Relaxed structures from a DFT study of interstitial H in amorphous InGaZnO4 of low density (4.75 g/cm³)

They can include metastable forms and reference structures, such as a clean host or a free molecule. Learned potentials proposed many of the starting structures, and made any amorphous part.

A periodic cell (24 Ga, 1 H, 24 In, 96 O and 24 Zn atoms, charge -1), relaxed in r2SCAN:
169
Lattice="13.9184 0 0 0 13.9184 0 0 0 13.9184" pbc="T T T"
In 2.433 13.026 0.001
O 4.158 0.546 0.139
O 12.017 11.525 0.096
O 6.424 2.193 0.235
In 13.183 4.316 0.207
Ga 10.241 10.812 0.28
O 9.608 12.636 0.438
O 13.221 8.623 0.453
O 0.609 0.343 0.632
O 5.857 11.835 0.647
In 1.14 9.835 0.67
H 13.255 7.703 0.822
O 11.469 0.769 0.946
In 6.08 0.106 1.096
O 9.098 2.887 1.055
O 6.65 5.203 1.2
O 10.488 6.949 1.323
In 7.106 10.386 1.319
O 13.429 6.005 1.394
Zn 7.333 3.423 1.629
Ga 13.185 1.072 1.653
O 12.849 2.917 1.724
O 4.651 7.744 1.695
O 7.511 8.469 1.892
O 10.359 9.963 1.956
Zn 12.297 11.305 1.976
O 2.486 12.281 1.954
Zn 9.763 13.79 1.972
In 1.666 6.04 2.074
In 10.794 2.752 2.157
O 1.934 8.756 2.288
O 7.761 0.281 2.455
Zn 11.88 6.018 2.471
In 6.398 6.792 2.491
O 0.095 10.741 2.56
In 9.435 8.052 2.711
Ga 3.668 8.704 2.864
O 8.039 11.452 2.888
O 10.972 12.384 2.922
Ga 3.912 12.14 3.098
O 5.381 13.204 3.08
O 4.596 10.372 3.225
O 13.431 0.287 3.267
O 10.95 4.486 3.281
O 10.278 1.2 3.489
Ga 9.765 11.013 3.53
In 0.86 12.581 3.495
O 7.403 3.28 3.555
O 8.397 6.308 3.652
Ga 7.095 12.803 3.7
Zn 0.735 9.345 3.781
O 5.553 5.83 4.127
O 11.156 7.003 4.11
In 8.356 1.6 4.231
O 9.251 9.338 4.317
Ga 9.948 5.543 4.369
O 2.766 12.558 4.542
In 11.746 13.523 4.534
O 3.767 8.35 4.689
In 7.171 4.785 4.961
O 0.407 7.833 4.958
Ga 5.19 9.808 4.951
Zn 12.419 7.956 5.147
O 13.393 12.325 5.055
O 7.736 13.733 5.143
O 6.428 8.454 5.337
O 6.775 11.026 5.32
O 10.201 11.65 5.27
O 1.488 10.246 5.489
Ga 7.945 9.496 5.588
O 9.177 4.77 5.851
In 5.054 6.871 5.864
Ga 2.788 11.473 6.025
O 10.709 0.403 6.154
O 7.658 2.318 6.207
In 2.048 8.306 6.249
O 12.112 9.501 6.16
Zn 13.549 10.857 6.234
O 4.401 10.648 6.373
Ga 10.627 10.413 6.643
Zn 9.437 12.907 6.575
O 6.389 5.53 6.802
In 6.918 0.54 7.034
Ga 6.152 11.596 7.026
O 5.218 13.217 6.961
O 8.988 9.633 7.075
O 3.558 7.234 7.21
In 8.817 3.503 7.451
O 7.848 12.614 7.629
O 2.39 12.105 7.697
Zn 11.194 0.985 7.842
O 10.614 11.676 8.03
O 13.685 11.221 8.086
Zn 3.782 13.291 8.144
O 1.898 9.088 8.228
O 6.548 10.466 8.436
O 10.111 2.379 8.502
Zn 8.591 10.902 8.613
Zn 6.396 5.425 8.703
Ga 1.408 10.793 8.698
O 6.27 1.206 8.869
Zn 12.325 12.247 8.943
Zn 3.494 8.23 8.98
O 12.364 0.318 9.126
O 7.717 3.841 9.191
O 5.065 4.154 9.476
Ga 6.264 2.812 9.738
O 3.641 0.084 9.877
O 4.115 9.771 10.147
Ga 5.785 10.491 10.088
O 0.615 2.211 10.239
O 7.114 6.542 10.183
O 4.38 6.973 10.184
Zn 5.681 0.036 10.289
Zn 9.846 2.911 10.337
O 9.3 10.206 10.304
Ga 12.796 1.525 10.424
Zn 2.381 1.425 10.481
O 9.903 4.993 10.475
O 1.654 11.163 10.49
O 12.446 11.349 10.716
O 11.831 3.052 10.776
O 6.04 12.166 10.845
O 1.976 5.69 10.886
In 3.94 5.019 10.965
Zn 2.686 12.697 10.989
Ga 5.824 7.571 11.104
Ga 10.727 11.047 11.089
Ga 8.393 5.714 11.176
O 6.617 9.227 11.238
O 5.949 1.843 11.371
O 3.056 2.969 11.441
In 1.076 3.89 11.43
In 11.738 5.077 11.383
O 13.876 8.774 11.715
Zn 3.05 10.105 11.743
Zn 0.102 10.882 11.697
O 10.071 12.641 11.725
O 8.992 2.112 11.933
In 8.61 9.081 11.919
O 12.803 0.562 12.049
O 1.893 0.258 12.108
O 13.617 5.33 12.232
In 1.212 7.131 12.28
O 11.516 7.066 12.263
O 7.71 4.587 12.474
O 8.806 7.08 12.493
O 3.631 11.88 12.507
Ga 7.379 1.619 12.604
O 10.762 9.703 12.582
Ga 12.328 8.641 12.669
Zn 5.518 12.183 12.716
O 4.77 4.376 12.818
Zn 8.452 12.514 12.788
Ga 0.438 1.086 12.883
O 5.54 6.984 12.851
In 4.456 2.322 12.974
O 7.037 13.745 12.995
O 2.547 8.808 13.072
O 0.51 2.898 13.183
Zn 9.334 3.552 13.222
In 11.407 13.394 13.207
O 1.002 11.421 13.348
O 10.938 4.698 13.397
Ga 6.245 5.32 13.363
Ga 10.281 6.513 13.526
O 8.4 10.468 13.508
O 2.202 6.264 13.901
Zn 3.823 7.395 13.854

A periodic cell (24 Ga, 1 H, 24 In, 96 O and 24 Zn atoms, charge -1), relaxed in HSE06:
169
Lattice="13.9184 0 0 0 13.9184 0 0 0 13.9184" pbc="T T T"
In 2.413 13.033 0
O 4.156 0.565 0.104
O 12.013 11.532 0.135
O 6.426 2.2 0.204
In 13.162 4.315 0.193
Ga 10.248 10.813 0.299
O 13.244 8.599 0.455
O 9.611 12.626 0.459
O 0.599 0.365 0.632
O 5.902 11.838 0.629
In 1.135 9.83 0.669
H 13.285 7.682 0.821
In 6.066 0.124 1.05
O 11.465 0.749 0.961
O 9.107 2.942 1.078
O 6.609 5.207 1.192
O 10.475 6.956 1.332
In 7.135 10.396 1.319
O 13.421 5.976 1.39
Zn 7.321 3.434 1.636
Ga 13.175 1.078 1.66
O 12.813 2.914 1.702
O 4.644 7.772 1.696
O 7.5 8.475 1.89
O 10.342 9.975 1.982
Zn 12.274 11.304 2.019
O 2.481 12.33 1.957
Zn 9.773 13.798 1.982
In 1.685 5.917 2.058
In 10.781 2.77 2.191
O 1.958 8.827 2.289
O 7.747 0.309 2.403
Zn 11.879 6.024 2.48
In 6.374 6.803 2.458
O 0.087 10.758 2.573
In 9.417 8.053 2.711
Ga 3.676 8.732 2.871
O 8.016 11.462 2.905
O 10.947 12.388 2.97
O 5.359 13.23 3.023
Ga 3.903 12.156 3.098
O 13.431 0.289 3.271
O 10.962 4.489 3.311
O 4.593 10.395 3.255
O 10.248 1.227 3.504
In 0.86 12.586 3.496
O 7.371 3.285 3.574
O 8.408 6.303 3.641
Ga 9.733 11.009 3.565
Ga 7.08 12.865 3.623
Zn 0.757 9.35 3.781
O 5.554 5.856 4.103
O 11.167 7.001 4.132
In 8.328 1.61 4.229
O 9.212 9.321 4.314
Ga 9.959 5.556 4.38
O 2.756 12.553 4.542
In 11.769 13.522 4.541
O 3.766 8.357 4.688
In 7.173 4.833 4.93
O 0.424 7.826 4.961
Ga 5.197 9.804 4.975
O 13.402 12.326 5.051
O 7.666 13.752 5.095
Zn 12.442 7.923 5.185
O 10.194 11.594 5.302
O 6.41 8.427 5.368
O 6.783 10.968 5.37
O 1.486 10.236 5.498
Ga 7.936 9.452 5.619
O 9.159 4.794 5.849
In 5.031 6.859 5.849
Ga 2.787 11.459 6.017
O 10.772 0.358 6.176
O 7.715 2.269 6.222
In 2.041 8.297 6.248
O 12.126 9.474 6.187
Zn 13.544 10.858 6.24
O 4.396 10.65 6.379
Zn 9.522 12.862 6.649
Ga 10.627 10.355 6.659
O 6.366 5.52 6.773
In 6.933 0.512 7.016
Ga 6.171 11.589 7.036
O 5.234 13.202 6.987
O 9 9.563 7.095
O 3.536 7.213 7.186
In 8.818 3.513 7.427
O 7.873 12.615 7.611
O 2.379 12.104 7.679
Zn 11.244 1.068 7.824
O 10.616 11.629 8.041
O 13.691 11.233 8.09
Zn 3.755 13.308 8.114
O 1.902 9.087 8.218
O 10.17 2.468 8.466
O 6.565 10.477 8.457
Zn 8.604 10.854 8.62
Zn 6.396 5.414 8.684
Ga 1.411 10.79 8.687
O 6.282 1.19 8.846
Zn 3.492 8.208 8.971
Zn 12.329 12.254 8.954
O 12.362 0.337 9.131
O 7.71 3.825 9.152
O 5.057 4.134 9.446
Ga 6.258 2.798 9.697
O 3.618 0.086 9.857
Ga 5.787 10.476 10.097
O 0.6 2.227 10.248
O 7.114 6.531 10.178
O 4.394 6.943 10.164
O 4.135 9.726 10.17
Zn 5.664 0.032 10.264
Zn 9.849 2.945 10.315
O 9.319 10.202 10.335
Ga 12.785 1.536 10.438
Zn 2.366 1.43 10.479
O 9.907 5.025 10.474
O 1.67 11.156 10.476
O 12.451 11.345 10.723
O 11.826 3.067 10.779
O 6 12.159 10.839
In 3.937 5.001 10.928
O 1.98 5.681 10.895
Zn 2.682 12.702 10.994
Ga 5.822 7.561 11.093
Ga 10.744 11.038 11.122
Ga 8.403 5.743 11.182
O 6.631 9.21 11.232
O 5.944 1.847 11.342
O 3.046 2.968 11.44
In 1.074 3.894 11.434
In 11.733 5.085 11.38
O 13.882 8.748 11.723
Zn 3.052 10.106 11.747
Zn 0.122 10.859 11.679
O 10.098 12.633 11.759
O 8.975 2.146 11.914
In 8.611 9.09 11.93
O 1.869 0.255 12.108
O 12.788 0.585 12.068
O 13.609 5.32 12.217
In 1.22 7.117 12.283
O 11.524 7.063 12.275
O 7.727 4.629 12.487
O 8.829 7.105 12.491
O 3.612 11.886 12.52
Ga 7.369 1.626 12.571
O 10.788 9.704 12.605
Ga 12.339 8.628 12.68
Zn 5.502 12.176 12.712
O 4.783 4.372 12.768
O 5.53 6.985 12.84
Zn 8.469 12.532 12.812
Ga 0.43 1.103 12.887
In 4.463 2.332 12.948
O 7.042 13.757 12.968
O 2.534 8.801 13.066
O 0.503 2.913 13.183
Zn 9.329 3.558 13.228
In 11.424 13.383 13.231
Ga 6.235 5.325 13.347
O 10.94 4.709 13.389
O 1.004 11.406 13.351
Ga 10.289 6.519 13.534
O 8.419 10.458 13.517
O 2.202 6.257 13.893
Zn 3.812 7.406 13.861

A periodic cell (24 Ga, 24 In, 96 O and 24 Zn atoms), relaxed in r2SCAN:
168
Lattice="13.9184 0 0 0 13.9184 0 0 0 13.9184" pbc="T T T"
O 1.686 6.139 0.044
O 6.362 2.223 0.08
In 0.193 4.451 0.4
Ga 10.34 10.806 0.461
O 12.217 11.608 0.54
O 9.776 12.629 0.529
O 0.63 0.291 0.647
O 13.357 8.737 0.646
O 5.853 11.844 0.568
In 0.265 10.663 0.813
In 6.046 0.163 0.947
O 11.511 0.833 1.005
O 9.028 2.719 0.973
O 6.617 5.197 1.111
O 10.536 7.164 1.348
In 0.861 7.401 1.44
In 7.051 10.411 1.351
O 12.976 3.019 1.467
Zn 7.303 3.405 1.544
Ga 13.267 1.194 1.603
O 4.601 7.815 1.632
In 10.863 2.911 1.85
O 13.601 5.823 1.914
O 7.492 8.482 1.853
O 2.387 12.299 1.922
Zn 9.745 0.041 1.959
O 1.88 9.01 2.245
O 10.358 10.123 2.206
O 7.745 0.369 2.295
Zn 11.825 6.087 2.412
In 6.394 6.777 2.435
Zn 11.972 11.461 2.537
In 9.405 8.106 2.788
Ga 3.639 8.799 2.826
O 13.81 10.987 2.835
O 5.264 13.315 2.908
O 7.831 11.499 2.974
Ga 3.846 12.18 3.041
O 10.88 4.535 3.117
O 10.652 12.618 3.229
O 13.459 0.536 3.29
O 4.575 10.434 3.28
O 10.332 1.455 3.443
O 7.336 3.314 3.465
Ga 6.992 13.035 3.515
O 8.366 6.321 3.584
In 0.823 12.821 3.624
Ga 9.493 11.112 3.748
Zn 0.705 9.511 3.825
O 5.522 5.797 4.038
O 11.112 7.034 4.119
In 8.399 1.727 4.168
Ga 9.932 5.551 4.288
O 9.082 9.347 4.373
In 11.72 0.017 4.515
O 2.752 12.651 4.52
O 3.67 8.264 4.575
O 0.45 7.871 4.811
In 7.151 4.773 4.922
Ga 5.188 9.864 5.045
O 7.537 13.91 4.993
Zn 12.476 7.947 5.067
O 13.26 12.592 5.105
O 6.334 8.402 5.311
O 1.326 10.373 5.476
O 9.927 11.549 5.488
O 6.787 10.898 5.567
Ga 7.88 9.329 5.746
O 9.185 4.802 5.77
In 4.976 6.819 5.768
O 12.123 9.563 5.982
Ga 2.72 11.507 5.969
O 7.678 2.46 6.123
In 2.099 8.412 6.159
Zn 13.422 11.043 6.203
O 10.714 0.479 6.25
O 4.087 10.397 6.356
Ga 10.583 10.243 6.624
O 6.393 5.565 6.725
In 6.846 0.688 6.883
Zn 9.666 12.886 6.86
O 5.31 13.075 6.965
O 3.523 7.217 7.133
O 9.065 9.282 7.152
Ga 6.619 11.773 7.177
In 8.916 3.545 7.38
O 2.29 12.169 7.622
O 7.957 12.988 7.656
Zn 11.27 1.088 7.919
O 13.626 11.221 8.077
O 10.575 11.448 8.119
Zn 3.835 13.132 8.081
O 1.874 9.076 8.16
O 10.312 2.597 8.454
O 6.907 10.522 8.505
Zn 6.524 5.479 8.616
Ga 1.388 10.785 8.587
O 6.118 1.301 8.699
Zn 3.566 8.27 8.829
Zn 8.876 10.443 8.783
Zn 12.282 12.165 9.038
O 7.809 3.837 9.129
O 12.257 0.23 9.244
O 5.173 4.232 9.355
Ga 6.308 2.849 9.635
O 3.643 13.897 9.793
O 4.263 9.817 9.9
Ga 5.918 10.534 10.039
Zn 5.67 0.068 10.126
O 7.226 6.607 10.099
O 4.431 6.999 10.086
O 0.585 2.082 10.251
Zn 9.857 2.98 10.295
Zn 2.386 1.322 10.357
O 1.751 11.048 10.383
Ga 12.758 1.437 10.527
O 9.497 9.99 10.535
O 9.982 5.009 10.591
O 6.09 12.229 10.749
In 3.963 5.022 10.777
O 1.972 5.6 10.757
O 12.534 11.249 10.772
O 11.805 2.95 10.907
Zn 2.726 12.608 10.94
Ga 5.885 7.582 10.993
O 5.955 1.83 11.243
O 3.132 2.929 11.152
Ga 8.435 5.744 11.166
In 1.116 3.785 11.321
O 6.633 9.265 11.262
Ga 10.877 10.904 11.315
Zn 3.202 10.005 11.544
Zn 0.246 10.639 11.546
In 11.725 4.903 11.706
O 8.96 2.105 11.824
O 13.877 8.658 11.797
O 10.261 12.543 11.874
O 1.997 0.2 12.059
In 1.303 7.063 12.071
In 8.553 9.064 12.115
O 12.925 0.565 12.178
O 7.605 4.563 12.33
O 13.681 5.119 12.288
O 3.721 11.75 12.416
Ga 7.359 1.597 12.484
O 11.609 6.969 12.507
O 8.798 7.069 12.546
O 2.852 8.427 12.561
Zn 5.603 12.166 12.613
O 4.643 4.43 12.727
In 4.407 2.337 12.796
O 5.696 7.004 12.762
Ga 0.624 1.085 12.91
Ga 12.437 8.509 12.939
O 10.962 9.726 12.886
Zn 8.605 12.562 12.887
O 7.127 13.725 12.951
O 1.112 11.453 13.14
O 1.082 2.854 13.234
Zn 9.153 3.53 13.161
Ga 6.186 5.275 13.274
In 11.579 13.37 13.338
O 10.645 4.692 13.559
Ga 10.213 6.504 13.632
O 8.488 10.49 13.642
Zn 4.131 7.688 13.71
In 2.573 12.95 13.838
O 4.168 0.536 13.896
